Relaxed crystal structures

LaRh2Zn2 (I4/mmm), relaxed in PBE:
{"group": "I4/mmm", "cell": {"a": 4.508, "c": 9.299}, "sites": [["La", "2a", 0, 0, 0], ["Rh", "4d", 0, 0.5, 0.25], ["Zn", "4e", 0, 0, 0.3672]]}

ThRh2Zn2 (I4/mmm), relaxed in PBE:
{"group": "I4/mmm", "cell": {"a": 4.439, "c": 9.269}, "sites": [["Th", "2a", 0, 0, 0], ["Rh", "4d", 0, 0.5, 0.25], ["Zn", "4e", 0, 0, 0.3722]]}

SrRh2Zn2 (I4/mmm), relaxed in PBE:
{"group": "I4/mmm", "cell": {"a": 4.506, "c": 9.622}, "sites": [["Sr", "2a", 0, 0, 0], ["Rh", "4d", 0, 0.5, 0.25], ["Zn", "4e", 0, 0, 0.3624]]}

ThRh2Be2 (I4/mmm), relaxed in PBE:
{"group": "I4/mmm", "cell": {"a": 4.142, "c": 8.997}, "sites": [["Th", "2a", 0, 0, 0], ["Rh", "4d", 0, 0.5, 0.25], ["Be", "4e", 0, 0, 0.3658]]}

AcRh2Zn2 (I4/mmm), relaxed in PBE:
{"group": "I4/mmm", "cell": {"a": 4.554, "c": 9.508}, "sites": [["Ac", "2a", 0, 0, 0], ["Rh", "4d", 0, 0.5, 0.25], ["Zn", "4e", 0, 0, 0.3652]]}
